Relaxed structures from a DFT study of these cases:
- MoCl5 adsorbed on a full inhibitor layer of pivalic acid (bound by tBuCOOH → C5H9O* + O* + ½ H2; 2.6 per nm²) on bare Mo(110)
- the reaction MoCl5 → MoCl4* + Cl* at a full inhibitor layer of pivalic acid (bound by tBuCOOH → C5H9O* + O* + ½ H2; 2.6 per nm²) on bare Mo(110)
- the reaction [O]* + MoCl5 → Cl* + [O]MoCl4* at a full inhibitor layer of pivalic acid (bound by tBuCOOH → C5H9O* + O* + ½ H2; 2.6 per nm²) on bare Mo(110)
- the reaction MoCl5 → MoCl5* (between the inhibitors) at a full inhibitor layer of pivalic acid (bound by tBuCOOH → C5H9O* + O* + ½ H2; 2.6 per nm²) on bare Mo(110)
- the reaction MoCl5 → MoCl4* + Cl* at a full inhibitor layer of pivalic acid (bound by tBuCOOH → C5H9O* + O* + ½ H2; 2.6 per nm²), less one molecule per cell, on bare Mo(110)

They can include metastable forms and reference structures, such as a clean host or a free molecule. Learned potentials proposed many of the starting structures, and made any amorphous part.

A slab (C20Cl5H36Mo89O8, net moment 1.7 μB), relaxed in r2SCAN+rVV10 with the first 44 atoms held:
158
Lattice="12.9631 0 0 -6.1003 11.8623 0 0 0 27.5" pbc="T T F"
Mo 6.482 0 6
Mo 9.15 0.539 6
Mo 11.819 1.078 6
Mo 1.525 1.618 6
Mo 4.194 2.157 6
Mo 6.863 2.696 6
Mo 9.532 3.235 6
Mo -0.762 3.774 6
Mo 1.906 4.314 6
Mo 4.575 4.853 6
Mo 7.244 5.392 6
Mo -3.05 5.931 6
Mo -0.381 6.47 6
Mo 2.288 7.01 6
Mo 4.957 7.549 6
Mo 7.625 8.088 6
Mo -2.669 8.627 6
Mo 0 9.166 6
Mo 2.669 9.706 6
Mo 5.338 10.245 6
Mo -4.957 10.784 6
Mo -2.288 11.323 6
Mo 0 0 8.223
Mo 2.669 0.539 8.223
Mo 5.338 1.078 8.223
Mo 8.007 1.618 8.223
Mo 10.676 2.157 8.223
Mo 0.381 2.696 8.223
Mo 3.05 3.235 8.223
Mo 5.719 3.774 8.223
Mo 8.388 4.314 8.223
Mo -1.906 4.853 8.223
Mo 0.763 5.392 8.223
Mo 3.431 5.931 8.223
Mo 6.1 6.47 8.223
Mo 8.769 7.01 8.223
Mo -1.525 7.549 8.223
Mo 1.144 8.088 8.223
Mo 3.813 8.627 8.223
Mo 6.482 9.166 8.223
Mo -3.813 9.706 8.223
Mo -1.144 10.245 8.223
Mo 1.525 10.784 8.223
Mo 4.194 11.323 8.223
Mo -0.787 3.776 10.428
Mo 4.599 4.874 10.448
Mo 7.221 5.398 10.402
Mo -0.372 6.454 10.426
Mo -0.003 9.171 10.447
Mo 5.354 10.258 10.45
Mo -2.286 11.305 10.442
Mo 6.485 0.025 10.454
Mo 9.156 0.545 10.47
Mo 11.828 1.081 10.46
Mo 1.536 1.629 10.479
Mo 4.204 2.165 10.476
Mo 6.874 2.726 10.47
Mo 9.528 3.246 10.485
Mo 1.925 4.329 10.451
Mo 9.899 5.951 10.48
Mo 2.315 7.032 10.494
Mo 4.963 7.566 10.492
Mo 7.636 8.105 10.489
Mo -2.657 8.632 10.462
Mo 2.652 9.724 10.486
Mo -4.95 10.8 10.466
Mo 12.949 0.011 12.593
Mo 5.304 1.014 12.571
Mo 10.656 2.228 12.641
Mo 0.452 2.754 12.587
Mo 5.803 3.764 12.632
Mo -1.781 4.882 12.64
Mo 0.746 5.362 12.562
Mo 6.142 6.495 12.642
Mo 8.727 7.028 12.586
Mo -1.483 7.547 12.612
Mo -1.139 10.264 12.642
Mo 4.248 11.479 12.649
Mo 2.714 0.534 12.661
Mo 8.064 1.605 12.735
Mo 3.092 3.266 12.651
Mo 8.475 4.426 12.679
Mo 3.449 5.888 12.666
Mo 1.131 8.04 12.667
Mo 3.88 8.783 12.69
Mo 6.465 9.249 12.667
Mo -3.768 9.755 12.669
Mo 1.548 10.703 12.655
O 6.395 2.158 13.79
O 1.848 6.455 13.803
O 8.751 0.046 13.856
O 2.25 9.205 13.861
O 1.051 1.202 14.042
O 4.597 7.084 14.063
O -3.091 8.096 14.056
C 2.022 2.206 14.198
C 5.456 8.175 14.248
C -2.089 9.074 14.198
O 11.021 3.499 14.27
C 9.691 3.8 14.301
H 7.514 5.146 15.187
H 0.197 10.322 15.243
H 3.148 4.508 15.255
H 7.394 9.723 15.331
H 4.287 3.136 15.447
H 7.068 3.432 15.397
H -1.229 11.386 15.372
H 5.893 10.658 15.508
H 0.686 4.182 15.593
H 0.053 7.928 15.581
C 2.184 2.595 15.661
C 9.171 3.87 15.737
C 5.628 8.506 15.729
C -1.67 9.265 15.65
C 3.348 3.576 15.8
C 7.695 4.237 15.772
C -0.756 10.481 15.764
H 8.879 1.712 15.916
H 3.709 9.528 15.921
C 6.444 9.788 15.877
H 0.034 2.591 16.036
H 9.769 5.939 15.983
H -1.469 7.114 15.99
H 7.359 7.214 15.972
C 0.889 3.26 16.149
C -0.892 8.028 16.124
H 3.375 0.842 16.158
H -3.498 10.323 16.152
H 5.811 6.412 16.311
H 3.641 7.801 16.296
H 1.627 0.627 16.398
H 10.48 2.278 16.439
C 9.415 2.519 16.422
H -1.927 4.775 16.436
C 6.365 7.347 16.409
C 4.252 8.701 16.381
C 2.455 1.332 16.484
C 9.963 4.972 16.454
H -3.553 8.587 16.515
C -2.916 9.473 16.517
H 3.492 3.846 16.849
H 7.383 4.437 16.8
H -0.521 10.676 16.813
H 6.687 9.959 16.928
Cl 6.134 1.577 17.24
H 0.989 3.514 17.207
H -0.66 8.134 17.186
H 9.049 2.572 17.449
H 4.39 8.925 17.441
H 2.577 1.589 17.537
H 9.631 5.025 17.493
H 6.484 7.555 17.474
H -2.618 9.694 17.543
Cl 6.607 4.077 19.276
Mo 5.493 1.987 19.379
Cl -1.75 11.779 19.369
Cl 3.547 3.066 19.778
Cl 6.793 1.325 21.073

A slab (C20H36Mo88O8), relaxed in r2SCAN+rVV10 with the first 44 atoms held:
152
Lattice="12.9631 0 0 -6.1003 11.8623 0 0 0 25" pbc="T T F"
Mo 6.482 0 6
Mo 9.15 0.539 6
Mo 11.819 1.078 6
Mo 1.525 1.618 6
Mo 4.194 2.157 6
Mo 6.863 2.696 6
Mo 9.532 3.235 6
Mo -0.762 3.774 6
Mo 1.906 4.314 6
Mo 4.575 4.853 6
Mo 7.244 5.392 6
Mo -3.05 5.931 6
Mo -0.381 6.47 6
Mo 2.288 7.01 6
Mo 4.957 7.549 6
Mo 7.625 8.088 6
Mo -2.669 8.627 6
Mo 0 9.166 6
Mo 2.669 9.706 6
Mo 5.338 10.245 6
Mo -4.957 10.784 6
Mo -2.288 11.323 6
Mo 0 0 8.223
Mo 2.669 0.539 8.223
Mo 5.338 1.078 8.223
Mo 8.007 1.618 8.223
Mo 10.676 2.157 8.223
Mo 0.381 2.696 8.223
Mo 3.05 3.235 8.223
Mo 5.719 3.774 8.223
Mo 8.388 4.314 8.223
Mo -1.906 4.853 8.223
Mo 0.763 5.392 8.223
Mo 3.431 5.931 8.223
Mo 6.1 6.47 8.223
Mo 8.769 7.01 8.223
Mo -1.525 7.549 8.223
Mo 1.144 8.088 8.223
Mo 3.813 8.627 8.223
Mo 6.482 9.166 8.223
Mo -3.813 9.706 8.223
Mo -1.144 10.245 8.223
Mo 1.525 10.784 8.223
Mo 4.194 11.323 8.223
Mo -0.789 3.774 10.431
Mo 4.602 4.877 10.446
Mo 7.217 5.406 10.393
Mo -0.375 6.457 10.423
Mo -0.002 9.168 10.446
Mo -2.284 11.303 10.44
Mo 6.487 0.026 10.457
Mo 9.16 0.549 10.479
Mo 11.834 1.078 10.462
Mo 1.536 1.627 10.473
Mo 4.204 2.166 10.473
Mo 6.878 2.727 10.471
Mo 9.534 3.24 10.474
Mo 1.922 4.328 10.452
Mo 9.897 5.945 10.482
Mo 2.318 7.034 10.493
Mo 4.958 7.572 10.488
Mo 7.636 8.105 10.492
Mo -2.66 8.629 10.463
Mo 2.653 9.728 10.488
Mo 5.354 10.261 10.452
Mo -4.946 10.802 10.467
Mo 12.951 0.014 12.6
Mo 5.307 1.013 12.569
Mo 0.459 2.74 12.597
Mo 3.103 3.27 12.633
Mo 5.818 3.759 12.643
Mo -1.785 4.87 12.633
Mo 0.723 5.351 12.564
Mo 6.145 6.49 12.645
Mo 8.736 7.014 12.597
Mo -1.487 7.55 12.616
Mo -1.143 10.262 12.637
Mo 2.719 0.534 12.665
Mo 8.074 1.634 12.748
Mo 10.663 2.247 12.656
Mo 8.443 4.421 12.667
Mo 3.443 5.887 12.661
Mo 1.13 8.038 12.663
Mo 3.878 8.782 12.697
Mo 6.459 9.255 12.66
Mo -3.767 9.749 12.677
Mo 1.545 10.707 12.661
Mo 4.247 11.482 12.65
O 6.383 2.145 13.806
O 1.839 6.439 13.804
O 8.743 0.041 13.865
O 2.248 9.199 13.871
O 1.07 1.193 14.06
O 4.58 7.08 14.056
O -3.109 8.121 14.069
C 2.04 2.208 14.197
C 5.478 8.146 14.236
C -2.061 9.059 14.214
O 10.835 3.56 14.275
C 9.457 3.656 14.359
H 3.164 4.507 15.296
H 0.29 10.125 15.327
H 7.473 9.597 15.372
H 4.302 3.147 15.489
H 7.133 4.518 15.499
H -1.048 11.284 15.476
H 0.698 4.161 15.631
H -0.057 7.706 15.601
H 6 10.562 15.572
C 2.203 2.586 15.67
C 5.678 8.416 15.727
C -1.651 9.195 15.682
H 7.021 2.782 15.809
C 3.356 3.574 15.838
C 9.054 3.561 15.841
C -0.648 10.336 15.849
H 9.078 1.384 15.949
H 7.355 7.037 15.869
C 6.527 9.669 15.92
H 0.048 2.557 16.009
H -1.656 7.032 15.971
H 3.791 9.48 15.959
H 3.405 0.831 16.104
C 7.554 3.69 16.08
H 9.416 5.69 16.119
C -0.994 7.883 16.138
C 0.898 3.226 16.164
H 5.784 6.302 16.228
H -3.419 10.358 16.172
H 10.638 2.139 16.318
C 6.385 7.205 16.346
H 3.674 7.748 16.279
H 1.673 0.609 16.411
C 9.557 2.237 16.434
H -2.12 4.681 16.42
C 4.312 8.625 16.396
C 2.5 1.318 16.476
C 9.761 4.74 16.537
H -3.585 8.627 16.503
C -2.895 9.471 16.532
H 3.473 3.833 16.894
H -0.408 10.464 16.908
H 6.766 9.801 16.979
H 7.373 3.897 17.138
H 0.971 3.448 17.232
H -0.768 7.936 17.206
H 6.548 7.371 17.415
H 2.657 1.572 17.527
H 9.323 2.204 17.501
H 4.457 8.814 17.462
H 9.522 4.727 17.603
H -2.604 9.644 17.571

A slab (C20Cl5H36Mo89O8, net moment 2.8 μB), relaxed in r2SCAN+rVV10 with the first 44 atoms held:
158
Lattice="12.9631 0 0 -6.1003 11.8623 0 0 0 27.5" pbc="T T F"
Mo 6.482 0 6
Mo 9.15 0.539 6
Mo 11.819 1.078 6
Mo 1.525 1.618 6
Mo 4.194 2.157 6
Mo 6.863 2.696 6
Mo 9.532 3.235 6
Mo -0.762 3.774 6
Mo 1.906 4.314 6
Mo 4.575 4.853 6
Mo 7.244 5.392 6
Mo -3.05 5.931 6
Mo -0.381 6.47 6
Mo 2.288 7.01 6
Mo 4.957 7.549 6
Mo 7.625 8.088 6
Mo -2.669 8.627 6
Mo 0 9.166 6
Mo 2.669 9.706 6
Mo 5.338 10.245 6
Mo -4.957 10.784 6
Mo -2.288 11.323 6
Mo 0 0 8.223
Mo 2.669 0.539 8.223
Mo 5.338 1.078 8.223
Mo 8.007 1.618 8.223
Mo 10.676 2.157 8.223
Mo 0.381 2.696 8.223
Mo 3.05 3.235 8.223
Mo 5.719 3.774 8.223
Mo 8.388 4.314 8.223
Mo -1.906 4.853 8.223
Mo 0.763 5.392 8.223
Mo 3.431 5.931 8.223
Mo 6.1 6.47 8.223
Mo 8.769 7.01 8.223
Mo -1.525 7.549 8.223
Mo 1.144 8.088 8.223
Mo 3.813 8.627 8.223
Mo 6.482 9.166 8.223
Mo -3.813 9.706 8.223
Mo -1.144 10.245 8.223
Mo 1.525 10.784 8.223
Mo 4.194 11.323 8.223
Mo 7.234 5.391 10.413
Mo -0.359 6.461 10.425
Mo -0.001 9.169 10.423
Mo 5.357 10.258 10.442
Mo -2.272 11.296 10.388
Mo 6.479 0.015 10.459
Mo 9.16 0.541 10.474
Mo 11.845 1.088 10.467
Mo 1.519 1.614 10.453
Mo 4.196 2.166 10.482
Mo 6.883 2.694 10.465
Mo 9.53 3.234 10.478
Mo -0.763 3.787 10.462
Mo 1.922 4.325 10.484
Mo 4.593 4.861 10.479
Mo 9.905 5.935 10.463
Mo 2.294 7.024 10.493
Mo 4.957 7.559 10.487
Mo 7.64 8.096 10.476
Mo -2.66 8.63 10.452
Mo 2.657 9.721 10.484
Mo -4.945 10.807 10.457
Mo 12.867 0.061 12.627
Mo 5.236 0.987 12.558
Mo 10.614 2.218 12.598
Mo 2.969 3.2 12.609
Mo 8.374 4.4 12.649
Mo -1.833 4.928 12.589
Mo 0.771 5.396 12.629
Mo 6.199 6.538 12.634
Mo 8.746 7.012 12.598
Mo -1.484 7.559 12.575
Mo 6.438 9.287 12.639
Mo -3.785 9.772 12.644
Mo -1.156 10.226 12.63
Mo 1.527 10.671 12.633
Mo 4.223 11.468 12.637
Mo 2.665 0.534 12.654
Mo 0.472 2.745 12.747
Mo 5.824 3.811 12.665
Mo 1.164 8.009 12.66
Mo 3.894 8.732 12.684
Mo 7.989 1.628 12.823
Mo 3.439 5.945 12.754
O 6.288 2.126 13.795
O 2.274 9.193 13.849
O 2.62 11.854 13.833
O 10.004 3.755 13.969
O 1.808 6.505 14.06
O 4.629 7.117 14.092
O -3.281 8.18 14.082
C 5.585 8.122 14.211
C -2.132 8.988 14.183
O 0.306 1.31 14.291
C 9.021 2.816 14.294
C 1.682 1.278 14.38
Cl 4.17 4.227 14.478
Cl -0.246 4.476 14.705
H -0.678 10.925 15.128
H 7.806 9.358 15.247
H -0.404 7.286 15.25
H 0.479 9.588 15.305
H 6.414 10.451 15.434
H 3.905 0.24 15.466
H 4.223 1.968 15.558
C -1.617 9.025 15.616
C 5.917 8.366 15.67
C -0.448 10.009 15.692
H 7.726 0.852 15.839
H 10.291 0.868 15.772
C 2.129 1.408 15.841
C 9 2.627 15.816
H -2.026 6.888 15.823
H 7.501 6.881 15.764
C 6.874 9.527 15.795
H 11.181 2.405 15.859
H 2.13 3.579 15.903
C 3.626 1.161 15.978
C -1.202 7.592 15.964
H 4.178 9.635 15.963
H 6.86 2.372 16.123
H 8.123 4.592 16.149
C 10.289 1.875 16.198
H 5.887 6.239 16.157
H -4.61 11.231 16.178
C 7.789 1.834 16.308
H 9.897 4.574 16.269
Mo 1.289 6.333 16.258
C 6.55 7.099 16.261
H 3.91 7.931 16.345
C 4.629 8.738 16.397
C 1.738 2.738 16.466
H 0.657 2.828 16.543
C 8.988 4.012 16.484
H -3.025 10.419 16.484
C 1.357 0.343 16.625
H 0.291 0.568 16.64
H -3.536 8.725 16.595
C -2.685 9.403 16.639
H -0.254 10.312 16.721
H 7.128 9.672 16.847
H 3.896 1.061 17.033
H -0.884 7.538 17.001
Cl 3.301 5.57 17.104
H 10.345 1.787 17.286
H 6.744 7.248 17.326
H 7.892 1.686 17.386
Cl 1.611 8.288 17.437
H 2.148 2.806 17.475
H 4.837 8.93 17.452
H 8.915 3.888 17.566
H -2.251 9.343 17.639
H 1.723 0.314 17.654
Cl 0.055 5.309 17.944

A slab (C20Cl5H36Mo89O8, net moment 2.2 μB), relaxed in r2SCAN+rVV10 with the first 44 atoms held:
158
Lattice="12.9631 0 0 -6.1003 11.8623 0 0 0 27.5" pbc="T T F"
Mo 6.482 0 6
Mo 9.15 0.539 6
Mo 11.819 1.078 6
Mo 1.525 1.618 6
Mo 4.194 2.157 6
Mo 6.863 2.696 6
Mo 9.532 3.235 6
Mo -0.762 3.774 6
Mo 1.906 4.314 6
Mo 4.575 4.853 6
Mo 7.244 5.392 6
Mo -3.05 5.931 6
Mo -0.381 6.47 6
Mo 2.288 7.01 6
Mo 4.957 7.549 6
Mo 7.625 8.088 6
Mo -2.669 8.627 6
Mo 0 9.166 6
Mo 2.669 9.706 6
Mo 5.338 10.245 6
Mo -4.957 10.784 6
Mo -2.288 11.323 6
Mo 0 0 8.223
Mo 2.669 0.539 8.223
Mo 5.338 1.078 8.223
Mo 8.007 1.618 8.223
Mo 10.676 2.157 8.223
Mo 0.381 2.696 8.223
Mo 3.05 3.235 8.223
Mo 5.719 3.774 8.223
Mo 8.388 4.314 8.223
Mo -1.906 4.853 8.223
Mo 0.763 5.392 8.223
Mo 3.431 5.931 8.223
Mo 6.1 6.47 8.223
Mo 8.769 7.01 8.223
Mo -1.525 7.549 8.223
Mo 1.144 8.088 8.223
Mo 3.813 8.627 8.223
Mo 6.482 9.166 8.223
Mo -3.813 9.706 8.223
Mo -1.144 10.245 8.223
Mo 1.525 10.784 8.223
Mo 4.194 11.323 8.223
Mo -0.799 3.786 10.402
Mo -3.06 5.957 10.44
Mo -0.363 6.482 10.427
Mo 7.637 8.089 10.427
Mo -4.942 10.808 10.414
Mo -2.281 11.322 10.444
Mo 6.482 0.018 10.464
Mo 9.161 0.535 10.472
Mo 11.837 1.083 10.467
Mo 1.533 1.621 10.474
Mo 4.216 2.183 10.483
Mo 6.877 2.696 10.475
Mo 9.516 3.246 10.489
Mo 1.933 4.332 10.466
Mo 4.6 4.871 10.471
Mo 7.235 5.374 10.457
Mo 2.285 7.035 10.462
Mo 4.978 7.55 10.452
Mo -2.644 8.645 10.458
Mo -0.011 9.187 10.467
Mo 2.677 9.707 10.474
Mo 5.355 10.252 10.459
Mo 8.724 6.974 12.514
Mo 6.516 9.247 12.541
Mo 5.302 0.986 12.622
Mo 3.043 3.194 12.65
Mo -1.804 4.97 12.619
Mo 0.801 5.41 12.558
Mo -1.489 7.524 12.644
Mo -3.819 9.731 12.581
Mo 0.077 0.006 12.668
Mo 2.737 0.638 12.664
Mo 7.989 1.612 12.742
Mo 10.687 2.162 12.695
Mo 0.435 2.848 12.653
Mo 5.828 3.788 12.719
Mo 8.557 4.341 12.677
Mo 3.532 6.013 12.674
Mo 6.165 6.434 12.672
Mo 1.136 8.077 12.69
Mo 3.88 8.657 12.653
Mo 1.475 10.706 12.659
Mo 4.158 11.448 12.685
Mo -1.158 10.237 12.752
O 1.868 6.507 13.809
O 6.399 2.179 13.86
O -3.116 8.068 13.894
O 2.323 9.215 13.934
O 2.515 11.859 13.979
O -1.305 3.495 14.059
O 4.197 4.417 14.087
O 1.431 0.652 14.216
C 10.265 3.673 14.221
C 1.578 2.06 14.268
C 5.072 5.499 14.302
C -2.435 9.258 14.286
Cl 11.477 0.577 14.526
Cl 5.248 9.339 14.575
H 7.754 3.827 15.081
H 6.939 7.04 15.129
H 8.498 5.449 15.245
H 2.374 4.52 15.307
H 0.632 4.351 15.484
H 8.072 9.024 15.451
Mo 1.707 10.54 15.483
H -4.507 10.76 15.466
H -1.841 11.411 15.632
H 3.92 2.311 15.688
C 1.733 2.497 15.734
C 9.841 3.811 15.677
C 8.465 4.439 15.658
H 3.799 7.611 15.691
H -1.913 5.619 15.817
C 5.161 5.888 15.791
C -2.769 9.462 15.767
H 9.077 1.777 15.886
C 1.599 4.005 15.859
C -4.265 9.794 15.907
C 6.387 6.795 16.047
H 2.989 6.107 16.084
C 3.904 6.67 16.225
H 3.05 0.905 16.297
C 3.065 1.988 16.284
H -0.353 2.229 16.275
H 5.893 3.858 16.267
H -3.255 7.407 16.298
H -1.515 7.773 16.346
C -1.93 10.581 16.335
C 9.732 2.472 16.41
C -2.139 4.729 16.408
H 0.628 0.776 16.533
H 6.081 7.74 16.493
C -2.512 8.166 16.545
Cl 6.792 0.468 16.56
C 0.622 1.864 16.587
H 10.697 1.996 16.558
H -1.204 4.215 16.621
Cl 0.954 8.663 16.613
H -0.934 10.226 16.565
H 8.058 4.487 16.668
C 5.224 4.623 16.662
H 7.094 6.326 16.725
H 4.237 4.183 16.752
Cl 3.6 10.747 16.791
H 1.672 4.301 16.909
H -4.518 9.833 16.971
H 3.204 2.328 17.314
H 3.999 6.904 17.289
H -2.361 10.96 17.265
H 9.296 2.645 17.397
H -2.573 5.051 17.357
H 0.775 2.157 17.628
H -2.58 8.375 17.616
H 5.561 4.895 17.664

A slab (C20Cl5H36Mo89O8, net moment 2.7 μB), relaxed in r2SCAN+rVV10 with the first 44 atoms held:
158
Lattice="12.9631 0 0 -6.1003 11.8623 0 0 0 27.5" pbc="T T F"
Mo 6.482 0 6
Mo 9.15 0.539 6
Mo 11.819 1.078 6
Mo 1.525 1.618 6
Mo 4.194 2.157 6
Mo 6.863 2.696 6
Mo 9.532 3.235 6
Mo -0.762 3.774 6
Mo 1.906 4.314 6
Mo 4.575 4.853 6
Mo 7.244 5.392 6
Mo -3.05 5.931 6
Mo -0.381 6.47 6
Mo 2.288 7.01 6
Mo 4.957 7.549 6
Mo 7.625 8.088 6
Mo -2.669 8.627 6
Mo 0 9.166 6
Mo 2.669 9.706 6
Mo 5.338 10.245 6
Mo -4.957 10.784 6
Mo -2.288 11.323 6
Mo 0 0 8.223
Mo 2.669 0.539 8.223
Mo 5.338 1.078 8.223
Mo 8.007 1.618 8.223
Mo 10.676 2.157 8.223
Mo 0.381 2.696 8.223
Mo 3.05 3.235 8.223
Mo 5.719 3.774 8.223
Mo 8.388 4.314 8.223
Mo -1.906 4.853 8.223
Mo 0.763 5.392 8.223
Mo 3.431 5.931 8.223
Mo 6.1 6.47 8.223
Mo 8.769 7.01 8.223
Mo -1.525 7.549 8.223
Mo 1.144 8.088 8.223
Mo 3.813 8.627 8.223
Mo 6.482 9.166 8.223
Mo -3.813 9.706 8.223
Mo -1.144 10.245 8.223
Mo 1.525 10.784 8.223
Mo 4.194 11.323 8.223
Mo -0.758 3.798 10.449
Mo 7.23 5.387 10.409
Mo -0.351 6.472 10.425
Mo -0.006 9.179 10.432
Mo 5.347 10.255 10.438
Mo -4.957 10.805 10.441
Mo -2.297 11.297 10.415
Mo 6.476 0.014 10.466
Mo 9.164 0.543 10.482
Mo 11.846 1.089 10.453
Mo 1.532 1.631 10.459
Mo 4.209 2.165 10.494
Mo 6.889 2.695 10.464
Mo 9.536 3.234 10.47
Mo 1.929 4.327 10.501
Mo 4.591 4.86 10.485
Mo -3.051 5.933 10.461
Mo 2.291 7.025 10.492
Mo 4.951 7.56 10.485
Mo 7.634 8.089 10.466
Mo -2.659 8.631 10.453
Mo 2.654 9.725 10.489
Mo 12.922 0.039 12.572
Mo 2.697 0.522 12.621
Mo 5.288 0.991 12.562
Mo 10.649 2.234 12.615
Mo 8.393 4.396 12.644
Mo -1.817 4.918 12.558
Mo 6.188 6.551 12.629
Mo 8.735 7.002 12.576
Mo -1.485 7.562 12.579
Mo 6.44 9.293 12.627
Mo -3.792 9.752 12.621
Mo 4.226 11.474 12.632
Mo 0.405 2.761 12.69
Mo 3.006 3.188 12.724
Mo 5.835 3.813 12.662
Mo 0.779 5.396 12.65
Mo 1.17 8.018 12.669
Mo 3.892 8.746 12.692
Mo -1.165 10.225 12.661
Mo 1.516 10.676 12.658
Mo 8.027 1.641 12.829
Mo 3.434 5.962 12.759
O 6.323 2.129 13.802
O 2.625 11.859 13.842
O 2.268 9.206 13.863
O 0.978 1.228 14.022
O 10.035 3.785 13.983
O -3.243 8.131 14.026
O 1.807 6.524 14.07
O 4.634 7.165 14.105
C 5.601 8.16 14.216
C -2.174 9.018 14.22
C 2.241 1.87 14.308
C 9.059 2.837 14.301
Cl 4.248 4.326 14.481
Cl -0.121 4.41 14.781
H -0.218 7.516 15.182
H 7.789 9.51 15.176
H 0.146 10.001 15.391
H 6.352 10.53 15.416
H -3.328 11.359 15.386
H 4.691 1.541 15.472
H -1.798 6.778 15.549
H 7.565 6.95 15.69
C 5.96 8.422 15.669
C -1.741 8.953 15.685
H 7.704 0.916 15.842
H 10.266 0.864 15.806
C 2.526 1.616 15.807
C 9.026 2.657 15.823
C 6.872 9.63 15.762
H -1.237 11.054 15.758
H 11.197 2.382 15.855
C -1.104 7.565 15.851
H 4.137 9.562 15.991
C -0.772 10.092 15.98
H -4.941 11.8 15.961
C 2.218 0.144 16.071
H 6.883 2.459 16.136
H 8.207 4.651 16.13
C 3.976 1.864 16.231
C 10.296 1.878 16.212
Mo 1.272 6.324 16.23
H 5.981 6.31 16.187
C 6.646 7.175 16.24
C 7.797 1.894 16.316
H 9.977 4.576 16.295
C 4.683 8.729 16.441
H 0.538 2.199 16.482
H 4.165 2.907 16.471
C 9.044 4.044 16.487
H 4.034 7.863 16.464
H -3.528 8.047 16.536
H 1.755 3.484 16.621
H -3.525 9.804 16.637
C 1.583 2.418 16.706
C -2.902 8.925 16.69
H 7.164 9.79 16.802
H -0.859 7.411 16.9
H -0.473 10.086 17.028
H 4.175 1.292 17.14
Cl 3.251 5.487 17.094
H -3.587 11.768 17.094
H 10.361 1.812 17.301
H 6.901 7.339 17.29
Cl 1.66 8.327 17.301
H 7.898 1.738 17.392
H 4.927 8.993 17.473
H 8.939 3.926 17.568
H 1.77 2.148 17.749
H -2.479 8.866 17.695
Cl 0.055 5.359 17.98
